Relaxed structures from a DFT study of gaseous Ga(CH2SiMe3)Cl2; name: dichloro(trimethylsilylmethyl)gallium

They can include metastable forms and fragments. An ion may have rearranged or come apart. Learned potentials proposed many of the starting structures.

The neutral form of Ga(CH2SiMe3)Cl2 (4 C, 2 Cl, 1 Ga, 11 H and 1 Si atoms, singlet), relaxed in ωB97X-D3(BJ):
19
pbc="F F F"
Ga 1.863 1.395 -1.082
C -0.544 -1.479 1.691
Si -0.289 -0.227 0.328
C -1.746 0.936 0.203
C -0.05 -1.107 -1.316
C 1.265 0.788 0.646
H 0.307 -2.177 1.755
H -0.648 -0.982 2.669
H -1.456 -2.073 1.515
H -1.577 1.698 -0.575
H -1.919 1.458 1.158
H -2.667 0.387 -0.054
H 0.007 -0.395 -2.159
H 0.869 -1.715 -1.323
H -0.897 -1.777 -1.534
H 1.05 1.642 1.305
H 2.06 0.172 1.091
Cl 3.53 0.551 -2.116
Cl 0.842 2.905 -2.203

The cation of Ga(CH2SiMe3)Cl2 (4 C, 2 Cl, 1 Ga, 11 H and 1 Si atoms, charge +1, doublet), relaxed in ωB97X-D3(BJ):
19
pbc="F F F"
Ga 1.172 1.228 -1.382
C 0.205 -1.762 1.274
Si -0.225 -0.205 0.375
C -1.798 0.66 0.79
C -0.211 -0.651 -1.504
C 1.219 1.017 0.764
H 1.176 -2.165 0.952
H 0.236 -1.586 2.36
H -0.572 -2.518 1.071
H -1.933 1.57 0.186
H -1.816 0.943 1.854
H -2.655 -0.007 0.604
H -0.377 0.036 -2.361
H 0.561 -1.385 -1.771
H -1.185 -1.177 -1.508
H 0.991 1.981 1.235
H 2.216 0.629 1.014
Cl 2.964 0.463 -2.134
Cl 0.031 2.928 -1.82

The anion of Ga(CH2SiMe3)Cl2 (4 C, 2 Cl, 1 Ga, 11 H and 1 Si atoms, charge -1, doublet), relaxed in ωB97X-D3(BJ):
19
pbc="F F F"
Ga -0.365 -2.621 -1.284
C -1.015 1.974 0.29
Si -0.136 0.298 0.187
C 1.423 0.558 -0.82
C 0.33 -0.179 1.946
C -1.266 -0.973 -0.551
H -1.293 2.33 -0.717
H -0.37 2.74 0.754
H -1.939 1.898 0.887
H 1.179 0.809 -1.864
H 2.027 -0.362 -0.839
H 2.031 1.374 -0.393
H 0.852 -1.148 1.946
H 0.993 0.578 2.399
H -0.569 -0.269 2.579
H -1.804 -0.55 -1.417
H -2.019 -1.278 0.195
Cl 1.441 -3.171 0.009
Cl 0.5 -2.006 -3.307

The neutral form of Ga(CH2SiMe3)Cl (4 C, 1 Cl, 1 Ga, 11 H and 1 Si atoms, doublet), relaxed in ωB97X-D3(BJ):
18
pbc="F F F"
Ga -1.491 1.006 -2.293
C -0.709 0.562 1.588
Si 0.246 -0.066 0.111
C 2.027 -0.403 0.58
C -0.537 -1.649 -0.528
C 0.192 1.218 -1.263
H -1.75 0.789 1.315
H -0.253 1.481 1.991
H -0.721 -0.19 2.393
H 2.599 -0.788 -0.28
H 2.086 -1.152 1.387
H 2.524 0.515 0.933
H -1.612 -1.509 -0.738
H -0.047 -1.996 -1.453
H -0.458 -2.459 0.214
H 1.042 1.108 -1.953
H 0.192 2.244 -0.858
Cl -3.33 1.288 -1.143

The cation of Ga(CH2SiMe3)Cl (4 C, 1 Cl, 1 Ga, 11 H and 1 Si atoms, charge +1, singlet), relaxed in ωB97X-D3(BJ):
18
pbc="F F F"
Ga -2.052 1.206 -1.182
C 0.104 0.632 1.816
Si 0.366 -0.113 0.133
C 2.117 -0.599 -0.223
C -0.862 -1.497 -0.174
C -0.161 1.232 -1.153
H -0.94 0.952 1.977
H 0.756 1.505 1.979
H 0.335 -0.106 2.601
H 2.226 -1.013 -1.237
H 2.445 -1.369 0.493
H 2.797 0.261 -0.125
H -1.906 -1.206 0.064
H -0.83 -1.86 -1.215
H -0.654 -2.363 0.474
H 0.171 0.97 -2.172
H 0.182 2.251 -0.911
Cl -4.094 1.117 -1.144

The anion of Ga(CH2SiMe3)Cl (4 C, 1 Cl, 1 Ga, 11 H and 1 Si atoms, charge -1, singlet), relaxed in ωB97X-D3(BJ):
18
pbc="F F F"
Ga -1.188 0.894 -2.751
C -0.697 0.667 1.565
Si 0.211 -0.019 0.067
C 1.933 -0.557 0.656
C -0.662 -1.611 -0.451
C 0.296 1.201 -1.31
H -1.704 0.993 1.26
H -0.164 1.54 1.979
H -0.791 -0.091 2.361
H 2.507 -1.002 -0.175
H 1.872 -1.306 1.466
H 2.505 0.308 1.032
H -1.71 -1.399 -0.718
H -0.174 -2.064 -1.331
H -0.657 -2.355 0.364
H 1.264 1.149 -1.84
H 0.156 2.227 -0.925
Cl -2.999 1.427 -1.25
